Relaxed surfaces of Zr3B4Pb2 (P-6m2)

Miller indices refer to the conventional cell with roughly a = 3.2 Å, c = 15.2 Å. A slab's termination, or an adsorbate's site, needn't be the most stable one. Unless it was free, the lattice is the bulk crystal's, which may come from another functional.

A (0001) slab (4 B, 2 Pb and 3 Zr atoms), relaxed in r2SCAN:
9
Lattice="3.2389 0 0 -1.6194 2.805 0 0 0 27.0735" pbc="T T F"
Pb 0 1.87 7.379
Zr 0 0 10.107
B 1.619 0.935 11.769
B 0 1.87 11.776
Zr 0 0 13.537
B 1.619 0.935 15.305
B 0 1.87 15.297
Zr 0 0 16.966
Pb 0 1.87 19.694

A (11-20) slab (28 B, 14 Pb and 21 Zr atoms), relaxed in r2SCAN:
63
Lattice="5.6099 0 0 0 15.2875 0 0 0 24.7167" pbc="T T F"
Pb 1.83 6.026 7.205
Pb 1.83 9.262 7.205
Zr 0.022 3.18 7.437
Zr 0.022 12.107 7.437
Zr 0.009 0 7.567
B 1.914 1.74 7.662
B 3.714 1.757 7.654
B 1.914 13.548 7.662
B 3.714 13.53 7.654
Pb 4.714 5.96 8.717
Pb 4.714 9.328 8.717
Zr 2.808 0 9.15
Zr 2.815 3.443 9.086
Zr 2.815 11.845 9.086
B 4.683 1.745 9.179
B 0.933 1.753 9.186
B 0.933 13.535 9.186
B 4.683 13.542 9.179
Pb 1.848 6.077 10.524
Pb 1.848 9.21 10.524
Zr 5.603 3.462 10.734
Zr 5.603 11.826 10.734
Zr 5.609 0 10.782
B 1.859 1.797 10.767
B 3.742 1.804 10.768
B 1.859 13.491 10.767
B 3.742 13.483 10.768
Zr 2.799 0 12.358
B 0.939 1.807 12.358
B 4.659 1.802 12.358
Zr 2.78 3.52 12.358
Pb 4.674 6.072 12.358
Pb 4.674 9.216 12.358
Zr 2.78 11.768 12.358
B 0.939 13.481 12.358
B 4.659 13.486 12.358
Zr 5.609 0 13.935
B 1.859 1.797 13.949
B 3.742 1.804 13.949
B 1.859 13.491 13.949
B 3.742 13.483 13.949
Zr 5.603 3.462 13.983
Zr 5.603 11.826 13.983
Pb 1.848 6.077 14.193
Pb 1.848 9.21 14.193
B 4.683 1.745 15.538
B 0.933 1.753 15.531
B 0.933 13.535 15.531
B 4.683 13.542 15.538
Zr 2.808 0 15.567
Zr 2.815 3.443 15.631
Zr 2.815 11.845 15.631
Pb 4.714 5.96 15.999
Pb 4.714 9.328 15.999
Zr 0.009 0 17.15
B 1.914 1.74 17.054
B 3.714 1.757 17.063
B 1.914 13.548 17.054
B 3.714 13.53 17.063
Zr 0.022 3.18 17.28
Zr 0.022 12.107 17.28
Pb 1.83 6.026 17.512
Pb 1.83 9.262 17.512

A (11-23) slab (28 B, 14 Pb and 21 Zr atoms), relaxed in r2SCAN:
63
Lattice="5.6099 0 0 2.805 16.041 0 0 0 27.917" pbc="T T F"
Pb 1.949 9.225 7.11
Zr 5.64 11.869 8.233
Pb 4.821 8.855 8.532
B 3.695 13.092 8.946
B 7.513 13.108 8.965
Zr 5.611 14.754 9.466
Zr 2.785 11.012 9.713
B 0.902 0.315 10.139
B 4.714 0.302 10.142
Pb 1.919 7.911 10.168
Zr 2.823 1.717 10.389
B 4.67 12.558 10.375
B 6.527 12.55 10.385
Pb 4.644 4.363 10.932
Zr 2.8 14.204 10.957
Zr 5.598 10.413 11.246
B 4.679 15.833 11.571
B 6.534 15.839 11.581
B 3.728 11.95 11.847
Pb 4.72 7.349 11.853
B 7.46 11.962 11.856
Zr 5.613 1.405 12.058
Pb 1.928 3.856 12.45
Zr 5.598 13.642 12.484
Zr 2.767 9.796 12.747
B 3.733 15.346 13.087
B 7.461 15.337 13.082
B 4.651 11.401 13.34
B 6.535 11.398 13.34
Zr 2.787 0.886 13.623
Pb 1.823 6.734 13.699
Zr 2.791 13.098 13.959
Pb 4.628 3.421 14.218
Zr 5.592 9.269 14.294
B 4.651 14.795 14.577
B 6.535 14.798 14.577
B 3.733 10.85 14.83
B 7.461 10.859 14.835
Zr 5.572 0.359 15.17
Zr 5.598 12.554 15.433
Pb 4.733 6.299 15.467
Zr 2.809 8.75 15.859
Pb 1.915 2.806 16.064
B 3.728 14.246 16.07
B 7.46 14.234 16.061
B 4.679 10.363 16.346
B 6.534 10.357 16.336
Zr 5.598 15.783 16.671
Pb 1.839 5.792 16.985
Zr 2.8 11.992 16.96
Zr 5.627 8.438 17.528
B 4.67 13.638 17.542
B 6.527 13.646 17.533
Pb 4.724 2.245 17.749
B 3.707 9.84 17.778
B 1.909 9.853 17.775
Zr 2.785 15.184 18.204
Zr 5.611 11.442 18.451
B 3.695 13.104 18.971
B 7.513 13.088 18.952
Pb 2.016 1.3 19.385
Zr 5.64 14.327 19.684
Pb 4.754 0.93 20.807

A (11-23) slab (44 B, 22 Pb and 33 Zr atoms), relaxed in r2SCAN:
99
Lattice="5.6099 0 0 2.805 16.041 0 0 0 34.0906" pbc="T T F"
Pb 1.95 9.479 7.098
Zr 5.636 11.825 8.295
Pb 4.752 8.809 8.448
B 3.717 13.065 9.003
B 7.526 13.064 9.02
Zr 5.628 14.711 9.469
Zr 2.819 11.002 9.802
B 0.923 0.27 10.113
B 4.727 0.264 10.116
Pb 1.821 7.914 10.086
Zr 2.842 1.68 10.334
B 4.69 12.542 10.439
B 6.547 12.53 10.446
Pb 4.68 4.407 10.718
Zr 2.816 14.192 10.982
Zr 5.615 10.413 11.345
B 4.695 15.819 11.557
B 6.551 15.823 11.567
Pb 4.597 7.438 11.711
B 3.747 11.968 11.927
B 7.478 11.98 11.934
Zr 5.634 1.404 11.992
Pb 1.934 3.93 12.23
Zr 5.613 13.652 12.535
Zr 2.789 9.838 12.871
B 7.479 15.348 13.078
B 3.748 15.354 13.081
B 6.544 11.447 13.439
B 4.668 11.45 13.436
Pb 1.8 6.903 13.452
Zr 2.804 0.894 13.567
Pb 4.628 3.475 14.011
Zr 2.801 13.138 14.035
Zr 5.602 9.326 14.394
B 4.667 14.838 14.592
B 6.546 14.843 14.595
B 3.734 10.93 14.947
B 7.469 10.938 14.951
Zr 5.6 0.413 15.128
Pb 4.64 6.41 15.081
Zr 5.603 12.626 15.542
Pb 1.842 2.899 15.712
Zr 2.794 8.823 15.922
B 3.734 14.328 16.107
B 7.469 14.325 16.105
B 4.664 10.425 16.468
B 6.537 10.42 16.467
Zr 5.598 15.928 16.646
Pb 1.833 5.86 16.701
Zr 2.797 12.117 17.045
Pb 4.638 2.334 17.39
Zr 5.598 8.307 17.444
B 4.664 13.809 17.622
B 6.537 13.814 17.624
B 1.859 9.91 17.985
B 3.734 9.906 17.984
Zr 2.794 15.411 18.168
Pb 4.647 5.294 18.379
Zr 5.603 11.608 18.549
Pb 1.835 1.783 19.01
Zr 2.795 7.78 18.962
B 3.734 13.304 19.143
B 7.469 13.296 19.14
B 4.667 9.396 19.499
B 6.546 9.392 19.495
Zr 5.602 14.908 19.696
Pb 1.823 4.718 20.08
Zr 2.801 11.096 20.056
Zr 5.609 7.299 20.523
Pb 4.605 1.29 20.638
B 4.668 12.784 20.655
B 6.544 12.788 20.652
B 1.869 8.887 21.013
B 3.748 8.88 21.01
Zr 2.789 14.396 21.22
Zr 5.613 10.582 21.556
Pb 4.739 4.264 21.861
Zr 2.829 6.789 22.098
B 3.747 12.266 22.163
B 7.478 12.255 22.156
Pb 1.792 0.755 22.379
B 4.695 8.415 22.533
B 6.551 8.411 22.524
Zr 5.615 13.821 22.745
Zr 2.816 10.042 23.109
Pb 1.875 3.786 23.373
B 6.547 11.704 23.645
B 4.69 11.692 23.652
Zr 5.647 6.513 23.757
Pb 4.626 0.279 24.005
B 1.922 7.929 23.975
B 3.728 7.923 23.978
Zr 2.819 13.232 24.289
Zr 5.628 9.523 24.622
B 3.717 11.169 25.087
B 7.526 11.171 25.071
Pb 4.752 15.425 25.642
Zr 5.636 12.409 25.796
Pb 7.56 14.755 26.992

A (10-13) slab (20 B, 10 Pb and 15 Zr atoms), relaxed in r2SCAN with the first 18 atoms held:
45
Lattice="3.2389 0 0 1.6194 17.4505 0 0 0 26.8968" pbc="T T F"
Pb 1.619 7.653 11.117
Zr 3.239 10.372 11.547
B 1.619 12.298 11.539
Pb 3.239 3.485 12.025
Zr 3.239 0.315 12.415
B 3.239 15.837 12.42
B 1.619 11.399 13.179
Zr 3.239 13.393 13.209
B 1.619 15.389 13.241
Pb 3.239 6.301 13.575
Zr 1.619 9.02 14.004
B 3.239 10.945 13.997
Pb 1.619 2.132 14.482
B 1.619 14.484 14.878
Zr 3.239 16.413 14.872
B 3.239 10.047 15.637
Zr 1.619 12.04 15.667
B 3.239 14.037 15.698
Zr 3.239 2.674 7.38
B 1.619 1.038 7.734
B 3.239 0.563 8.407
Pb 3.239 9.131 8.414
Zr 3.239 16.028 8.369
B 1.619 14.163 8.479
Pb 1.619 4.869 9.018
Zr 1.619 11.805 9.119
B 3.239 13.677 9.098
Zr 1.619 1.672 10.025
B 1.619 17.153 9.99
B 3.239 12.747 10.75
Zr 1.619 14.743 10.838
B 3.239 16.715 10.798
Pb 1.619 4.822 16.411
Zr 3.239 7.641 16.406
B 1.619 9.596 16.443
Pb 3.239 0.69 17.248
B 3.239 13.081 17.366
Zr 1.619 14.963 17.378
B 1.619 8.735 18.042
B 1.619 12.575 17.991
Zr 3.239 10.72 18.093
B 3.239 8.237 18.696
Pb 3.239 3.658 19.139
Zr 1.619 6.589 19.072
Pb 3.239 16.575 19.735

A (10-10) slab (32 B, 16 Pb and 24 Zr atoms), relaxed in r2SCAN with the first 32 atoms held:
72
Lattice="6.4778 0 0 0 15.2875 0 0 0 26.2199" pbc="T T F"
Zr 0 0 11.24
Zr 3.239 0 11.24
Zr 0 3.448 11.24
Zr 3.239 3.448 11.24
Zr 0 11.84 11.24
Zr 3.239 11.84 11.24
B 1.619 1.761 12.175
B 4.858 1.761 12.175
Pb 1.619 6.037 12.175
Pb 4.858 6.037 12.175
Pb 1.619 9.251 12.175
Pb 4.858 9.251 12.175
B 1.619 13.527 12.175
B 4.858 13.527 12.175
B 0 1.764 13.11
B 3.239 1.764 13.11
B 0 13.523 13.11
B 3.239 13.523 13.11
Zr 1.619 0 14.045
Zr 4.858 0 14.045
Zr 1.619 3.448 14.045
Zr 4.858 3.448 14.045
Zr 1.619 11.84 14.045
Zr 4.858 11.84 14.045
B 0 1.761 14.98
B 3.239 1.761 14.98
Pb 0 6.037 14.98
Pb 3.239 6.037 14.98
Pb 0 9.251 14.98
Pb 3.239 9.251 14.98
B 0 13.527 14.98
B 3.239 13.527 14.98
B 0 1.737 7.718
B 3.239 13.55 7.718
Zr 1.582 3.276 8.439
Zr 4.895 3.276 8.439
Zr 1.656 12.012 8.439
Zr 4.821 12.012 8.439
Zr 1.619 0 8.468
Zr 4.858 0 8.468
Pb 3.239 5.925 8.953
Pb 0 6.001 9.023
Pb 3.239 9.287 9.023
Pb 0 9.363 8.953
B 0 1.722 9.468
B 3.239 1.729 9.454
B 0 13.558 9.454
B 3.239 13.565 9.468
B 1.629 1.746 10.351
B 4.849 1.746 10.351
B 1.61 13.542 10.351
B 4.868 13.542 10.351
B 1.627 1.774 15.882
B 4.851 1.774 15.882
B 1.612 13.513 15.882
B 4.866 13.513 15.882
Zr 3.239 3.561 16.803
Zr 0 11.727 16.803
Zr 0 0.076 16.867
Zr 3.239 15.212 16.867
Zr 0 3.384 16.951
Zr 3.239 11.903 16.951
B 1.747 1.801 17.649
B 4.731 1.801 17.649
B 1.492 13.487 17.649
B 4.985 13.487 17.649
Pb 1.597 6.083 17.921
Pb 4.881 6.083 17.921
Pb 1.642 9.204 17.921
Pb 4.836 9.204 17.921
B 3.239 1.777 18.245
B 0 13.511 18.245

A (11-22) slab (28 B, 14 Pb and 21 Zr atoms), relaxed in r2SCAN:
63
Lattice="5.6099 0 0 0 15.6269 0 0 0 27.0081" pbc="T T F"
Pb 1.946 9.27 7.125
Zr 0.026 12.072 7.956
B 1.906 13.376 8.545
B 3.693 13.354 8.524
Pb 4.813 9.136 8.567
Zr 0.003 15.077 8.855
B 1.907 1.1 9.339
B 3.709 1.116 9.338
Zr 0.021 2.544 9.442
Zr 2.79 11.373 9.525
Pb 1.864 5.273 9.76
B 0.92 12.987 10.017
B 4.672 12.996 10.009
Pb 1.873 8.377 10.294
Zr 2.8 14.699 10.398
B 0.926 0.767 10.83
B 4.678 0.761 10.822
Zr 2.809 2.417 11.115
Zr 5.592 10.962 11.121
Pb 4.732 4.921 11.27
B 1.85 12.57 11.543
B 3.73 12.561 11.537
Zr 5.6 14.317 11.977
Pb 4.681 8.014 12.115
B 1.851 0.44 12.379
B 3.733 0.449 12.382
Zr 5.593 2.073 12.733
Zr 2.775 10.512 12.68
Pb 1.855 4.638 13.081
B 0.93 12.188 13.083
B 4.65 12.195 13.083
Zr 2.79 13.949 13.504
B 0.93 0.082 13.925
B 4.65 0.075 13.925
Pb 1.855 7.633 13.928
Zr 2.775 1.758 14.328
Zr 5.593 10.198 14.275
B 1.851 11.83 14.629
B 3.733 11.822 14.626
Pb 4.681 4.257 14.893
Zr 5.6 13.58 15.031
B 1.85 15.328 15.465
B 3.73 15.336 15.471
Pb 4.732 7.349 15.738
Zr 5.592 1.308 15.887
Zr 2.809 9.853 15.893
B 0.926 11.503 16.178
B 4.678 11.509 16.186
Zr 2.8 13.198 16.61
Pb 1.873 3.894 16.714
B 0.92 14.91 16.991
B 4.672 14.901 16.999
Pb 1.864 6.997 17.248
Zr 2.79 0.898 17.483
Zr 0.021 9.727 17.566
B 1.907 11.17 17.669
B 3.709 11.154 17.67
Zr 0.003 12.82 18.153
Pb 4.813 3.134 18.441
B 1.906 14.522 18.463
B 3.693 14.544 18.484
Zr 0.026 0.198 19.052
Pb 1.946 3 19.883

A (11-22) slab (44 B, 22 Pb and 33 Zr atoms), relaxed in r2SCAN:
99
Lattice="5.6099 0 0 0 15.6269 0 0 0 33.3452" pbc="T T F"
Pb 1.945 9.493 7.045
Zr 0.027 12.063 8.007
Pb 4.756 9.108 8.47
B 1.915 13.368 8.592
B 3.712 13.362 8.573
Zr 0.015 15.06 8.867
B 1.921 1.084 9.344
B 3.727 1.091 9.34
Zr 0.036 2.521 9.417
Pb 1.884 5.282 9.525
Zr 2.815 11.387 9.578
B 0.936 12.994 10.067
B 4.688 13.005 10.061
Pb 1.804 8.4 10.178
Zr 2.813 14.701 10.426
B 0.941 0.759 10.836
B 4.694 0.755 10.827
Zr 2.828 2.418 11.09
Pb 4.741 4.963 11.065
Zr 5.607 10.981 11.185
B 1.865 12.599 11.602
B 3.744 12.592 11.596
Pb 4.602 8.09 11.934
Zr 0.002 14.332 12.026
B 1.867 0.447 12.389
B 3.747 0.454 12.391
Zr 5.607 2.081 12.71
Zr 2.794 10.574 12.763
Pb 1.835 4.706 12.88
B 0.934 12.233 13.156
B 4.665 12.239 13.153
Zr 2.799 13.978 13.572
Pb 1.824 7.751 13.677
B 4.666 0.101 13.948
B 0.935 0.105 13.951
Zr 2.793 1.764 14.31
Zr 5.598 10.232 14.333
Pb 4.649 4.31 14.629
B 1.858 11.887 14.713
B 3.732 11.882 14.711
Zr 5.602 13.627 15.124
Pb 4.644 7.376 15.337
B 1.859 15.375 15.505
B 3.733 15.38 15.507
Zr 5.6 1.401 15.877
Zr 2.793 9.886 15.902
Pb 1.849 3.927 16.348
B 0.927 11.529 16.276
B 4.663 11.534 16.276
Zr 2.796 13.277 16.673
Pb 1.849 7.001 16.997
B 0.927 15.026 17.069
B 4.663 15.02 17.069
Zr 2.793 1.041 17.443
Zr 5.6 9.526 17.468
B 1.859 11.18 17.84
B 3.733 11.175 17.838
Pb 4.644 3.552 18.008
Zr 5.602 12.927 18.221
B 1.858 14.668 18.632
B 3.732 14.673 18.634
Pb 4.649 6.618 18.716
Zr 5.598 0.696 19.013
Zr 2.793 9.164 19.035
B 0.935 10.823 19.395
B 4.666 10.827 19.397
Pb 1.824 3.177 19.668
Zr 2.799 12.576 19.773
B 0.934 14.322 20.189
B 4.665 14.316 20.192
Pb 1.835 6.221 20.465
Zr 2.794 0.353 20.582
Zr 5.607 8.847 20.635
B 1.867 10.481 20.957
B 3.747 10.474 20.954
Zr 0.002 12.222 21.32
Pb 4.602 2.837 21.411
B 1.865 13.955 21.743
B 3.744 13.962 21.749
Zr 5.607 15.574 22.16
Pb 4.741 5.965 22.28
Zr 2.828 8.51 22.256
B 0.941 10.168 22.509
B 4.694 10.173 22.518
Zr 2.813 11.854 22.919
Pb 1.804 2.527 23.167
B 4.688 13.55 23.284
B 0.936 13.561 23.278
Pb 1.884 5.645 23.82
Zr 2.815 15.168 23.767
Zr 0.036 8.407 23.928
B 1.921 9.844 24.001
B 3.727 9.837 24.005
Zr 0.015 11.495 24.479
B 1.915 13.187 24.753
B 3.712 13.193 24.773
Pb 4.756 1.82 24.875
Zr 0.027 14.492 25.338
Pb 1.945 1.435 26.3

A (11-22) slab (28 B, 14 Pb and 21 Zr atoms), relaxed in r2SCAN:
63
Lattice="5.6099 0 0 0 15.6269 0 0 0 25.9348" pbc="T T F"
Zr 5.582 11.881 7.518
Pb 4.748 5.791 7.654
Pb 4.741 8.955 8.026
B 1.903 13.185 8.008
B 3.688 13.185 8.01
Zr 5.595 14.941 8.281
B 1.882 0.986 8.716
B 3.69 1 8.714
Zr 5.598 2.462 8.766
Pb 1.956 5.124 9.05
Zr 2.795 11.237 9.119
B 0.917 12.891 9.506
B 4.663 12.893 9.51
Pb 1.936 8.3 9.682
Zr 2.787 14.61 9.824
B 0.905 0.702 10.213
B 4.66 0.692 10.208
Zr 2.778 2.359 10.458
Zr 5.605 10.879 10.659
Pb 4.761 4.885 10.802
B 3.728 12.513 11.05
B 1.846 12.522 11.051
Zr 5.591 14.274 11.424
Pb 4.725 8.051 11.504
B 1.843 0.408 11.775
B 3.721 0.416 11.776
Zr 5.584 2.053 12.081
Zr 2.776 10.522 12.251
Pb 1.923 4.601 12.582
B 0.919 12.178 12.601
B 4.647 12.184 12.602
Zr 2.782 13.949 12.967
B 0.919 0.092 13.334
B 4.647 0.086 13.333
Pb 1.923 7.669 13.353
Zr 2.776 1.748 13.684
Zr 5.584 10.217 13.854
B 1.843 11.862 14.16
B 3.721 11.855 14.158
Pb 4.725 4.22 14.431
Zr 5.591 13.623 14.511
B 1.846 15.375 14.884
B 3.728 15.384 14.885
Pb 4.761 7.385 15.133
Zr 5.605 1.392 15.276
Zr 2.778 9.911 15.477
B 0.905 11.569 15.722
B 4.66 11.578 15.727
Zr 2.787 13.287 16.11
Pb 1.936 3.97 16.253
B 0.917 15.006 16.429
B 4.663 15.004 16.425
Zr 2.795 1.033 16.816
Pb 1.956 7.146 16.885
Zr 5.598 9.809 17.169
B 1.882 11.285 17.219
B 3.69 11.271 17.22
Zr 5.595 12.957 17.653
Pb 4.741 3.315 17.909
B 1.903 14.713 17.927
B 3.688 14.712 17.925
Pb 4.748 6.48 18.281
Zr 5.582 0.389 18.417

A (11-22) slab (44 B, 22 Pb and 33 Zr atoms), relaxed in r2SCAN:
99
Lattice="5.6099 0 0 0 15.6269 0 0 0 32.272" pbc="T T F"
Pb 4.78 5.906 7.516
Zr 5.607 11.913 7.541
Pb 4.695 9.043 7.896
B 1.919 13.211 8.038
B 3.711 13.217 8.044
Zr 0.001 14.952 8.304
B 1.891 0.978 8.748
B 3.704 0.994 8.746
Zr 5.608 2.447 8.796
Pb 1.995 5.03 8.786
Zr 2.812 11.273 9.137
Pb 1.872 8.306 9.504
B 0.933 12.913 9.54
B 4.68 12.913 9.543
Zr 2.801 14.619 9.861
B 0.919 0.696 10.249
B 4.672 0.688 10.244
Zr 2.787 2.349 10.481
Pb 4.736 4.914 10.625
Zr 0.009 10.897 10.681
B 1.86 12.544 11.082
B 3.744 12.539 11.08
Pb 4.642 8.086 11.344
Zr 5.604 14.28 11.471
B 1.855 0.403 11.811
B 3.733 0.409 11.813
Zr 5.597 2.052 12.111
Zr 2.796 10.554 12.277
Pb 1.899 4.638 12.382
B 0.932 12.2 12.637
B 4.665 12.206 12.637
Pb 1.827 7.73 13.048
Zr 2.794 13.95 13.029
B 0.927 0.079 13.38
B 4.659 0.076 13.379
Zr 2.788 1.736 13.724
Zr 5.599 10.216 13.84
Pb 4.688 4.256 14.173
B 1.857 11.872 14.196
B 3.733 11.867 14.196
Zr 5.599 13.615 14.581
Pb 4.653 7.374 14.744
B 1.855 15.364 14.941
B 3.73 15.369 14.942
Zr 5.599 1.389 15.3
Zr 2.792 9.878 15.402
Pb 1.871 3.908 15.848
B 0.925 11.527 15.763
B 4.661 11.533 15.763
Zr 2.794 13.277 16.136
Pb 1.871 7.02 16.424
B 0.925 15.027 16.509
B 4.661 15.021 16.509
Zr 2.792 1.05 16.87
Zr 5.599 9.539 16.972
B 1.855 11.191 17.331
B 3.73 11.186 17.33
Pb 4.653 3.553 17.528
Zr 5.599 12.94 17.691
Pb 4.688 6.672 18.099
B 1.857 14.683 18.076
B 3.733 14.688 18.076
Zr 5.599 0.712 18.432
Zr 2.788 9.192 18.548
B 0.927 10.849 18.892
B 4.659 10.852 18.893
Pb 1.827 3.197 19.224
Zr 2.794 12.605 19.243
B 4.665 14.348 19.635
B 0.932 14.355 19.635
Pb 1.899 6.29 19.889
Zr 2.796 0.374 19.995
Zr 5.597 8.875 20.161
B 1.855 10.524 20.461
B 3.733 10.519 20.459
Zr 5.604 12.275 20.801
Pb 4.642 2.842 20.928
B 1.86 14.01 21.19
B 3.744 14.016 21.192
Zr 0.009 0.03 21.591
Pb 4.736 6.013 21.647
Zr 2.787 8.579 21.791
B 0.919 10.231 22.023
B 4.672 10.24 22.028
Zr 2.801 11.936 22.411
B 0.933 13.642 22.732
B 4.68 13.642 22.729
Pb 1.872 2.622 22.768
Zr 2.812 15.282 23.135
Pb 1.995 5.897 23.486
Zr 5.608 8.481 23.476
B 1.891 9.949 23.524
B 3.704 9.934 23.526
Zr 0.001 11.603 23.968
B 1.919 13.344 24.234
B 3.711 13.337 24.228
Pb 4.695 1.884 24.376
Zr 5.607 14.641 24.731
Pb 4.78 5.021 24.756

A (11-21) slab (28 B, 14 Pb and 21 Zr atoms), relaxed in r2SCAN:
63
Lattice="5.6099 0 0 2.805 15.3731 0 0 0 25.9345" pbc="T T F"
Pb 1.842 9.457 7.189
Zr 5.654 12.131 7.702
B 3.713 13.513 8.096
B 7.526 13.529 8.104
Zr 5.626 15.248 8.213
Zr 2.838 3.033 8.433
B 0.912 1.607 8.502
B 4.723 1.589 8.504
Pb 4.615 5.875 8.522
Pb 4.68 9.147 8.601
Zr 2.814 11.672 9.315
B 4.687 13.325 9.609
B 6.547 13.321 9.618
Zr 2.814 15.068 9.789
B 1.883 1.424 10.013
B 3.742 1.427 10.02
Pb 1.907 5.629 9.998
Zr 5.617 3.111 10.113
Pb 1.821 8.828 10.438
Zr 5.609 11.43 10.947
B 3.747 13.081 11.181
B 7.473 13.093 11.183
Zr 5.612 14.875 11.406
B 0.94 1.298 11.601
B 4.667 1.289 11.599
Zr 2.797 2.946 11.754
Pb 4.625 5.564 11.827
Pb 4.676 8.672 12.249
Zr 2.785 11.193 12.554
B 4.664 12.9 12.758
B 6.549 12.893 12.757
Zr 2.804 14.691 12.967
B 1.86 1.109 13.177
B 3.744 1.115 13.178
Zr 5.59 2.815 13.38
Pb 1.871 5.336 13.685
Pb 1.82 8.444 14.107
Zr 5.602 11.062 14.18
B 3.745 12.71 14.334
B 7.472 12.719 14.336
Zr 5.612 14.506 14.529
B 0.942 0.927 14.753
B 4.668 0.915 14.751
Zr 2.804 2.578 14.987
Pb 4.626 5.18 15.496
Zr 2.812 10.897 15.822
Pb 4.712 8.379 15.936
B 4.688 12.584 15.922
B 6.546 12.582 15.915
Zr 2.814 14.313 16.146
B 1.882 0.683 16.325
B 3.742 0.687 16.316
Zr 5.619 2.337 16.619
Pb 1.875 4.861 17.334
Pb 1.81 8.133 17.413
B 3.717 12.401 17.433
B 7.528 12.419 17.43
Zr 5.643 10.975 17.501
Zr 5.626 14.133 17.722
B 0.908 0.496 17.839
B 4.721 0.479 17.831
Zr 2.849 1.877 18.233
Pb 4.647 4.551 18.745

A (21-32) slab (44 B, 22 Pb and 33 Zr atoms), relaxed in r2SCAN with the first 37 atoms held:
99
Lattice="8.5693 0 0 -2.4484 15.4339 0 0 0 26.6542" pbc="T T F"
Zr 2.448 14.851 11.227
B 4.285 13.059 11.335
Pb 1.224 5.494 11.356
Zr 4.897 2.832 11.701
B 6.121 13.006 11.685
B 6.733 1.113 11.819
Pb 1.224 8.678 11.798
Zr -0.612 11.291 11.803
B 0 1.068 12.169
Zr -0.612 14.706 12.277
Pb 6.733 5.348 12.406
B 1.224 12.913 12.385
B 3.06 12.861 12.735
Zr 1.836 2.687 12.751
Pb 6.733 8.532 12.848
B 3.673 0.967 12.869
Zr 4.897 11.145 12.853
B 5.509 0.922 13.219
Zr 4.897 14.56 13.327
B -1.836 12.767 13.435
Pb 3.673 5.203 13.456
Zr 7.345 2.541 13.801
B 0 12.715 13.785
B 0.612 0.822 13.919
Pb 3.673 8.386 13.898
Zr 1.836 10.999 13.904
B 2.448 0.777 14.27
Zr 1.836 14.414 14.377
Pb 0.612 5.057 14.506
B 3.673 12.622 14.485
B 5.509 12.57 14.835
Zr 4.285 2.395 14.851
Pb 0.612 8.241 14.948
B 6.121 0.676 14.969
Zr -1.224 10.854 14.954
B 7.957 0.631 15.32
Zr -1.224 14.269 15.427
Zr 0.038 2.959 7.436
B 1.945 1.743 7.874
Pb 1.799 5.922 8.039
B 3.642 1.607 8.112
Zr 3.061 15.298 8.203
Zr 5.557 3.094 8.496
Pb 1.703 9.158 8.461
B 4.996 13.523 8.509
Pb 7.382 5.6 8.673
Zr -0.004 11.913 8.658
B -1.901 13.399 8.667
B 7.354 1.537 8.803
B 0.635 1.498 9.129
Zr -0.007 15.13 9.146
Pb -1.278 9.067 9.331
B 1.835 13.4 9.315
Zr 2.48 3.149 9.621
B 3.66 13.282 9.556
Zr 5.533 11.6 9.748
B 4.291 1.375 9.77
Pb 4.424 5.645 9.992
B 6.126 1.339 10.098
Zr 5.526 15.022 10.223
B -1.217 13.195 10.332
Pb 4.276 8.814 10.469
Zr 7.951 2.99 10.658
Zr 2.435 11.445 10.708
B 0.618 13.173 10.661
B 1.233 1.262 10.796
B 3.068 1.211 11.137
B 0.61 12.476 15.519
Pb 6.028 4.931 15.789
B 2.444 12.411 15.862
B 3.067 0.508 16.003
Zr 1.265 2.25 15.953
Zr 4.287 10.694 15.981
B 4.903 0.485 16.318
Pb 6.124 8.106 16.292
Zr 4.278 14.084 16.432
B 6.125 12.34 16.567
B -0.611 12.298 16.886
Zr 6.736 2.098 16.98
Pb 3.088 4.65 17.022
Zr 1.204 10.521 17.039
B 0.031 0.399 17.105
B 1.851 0.301 17.355
Pb 3.016 8.016 17.448
Zr 1.245 13.979 17.502
B 3.052 12.186 17.553
Pb -0.059 4.637 17.842
B 4.907 12.109 17.858
B 5.596 0.239 17.967
Zr 3.734 1.742 18.037
B 7.266 0.134 18.151
Zr 6.734 10.551 18.184
B 0.053 12.079 18.543
Zr -1.822 13.805 18.46
Pb -0.104 7.789 18.551
B 1.756 11.924 18.783
Pb 5.442 4.451 19.08
Zr 3.665 10.645 19.191
Pb 5.356 7.804 19.525
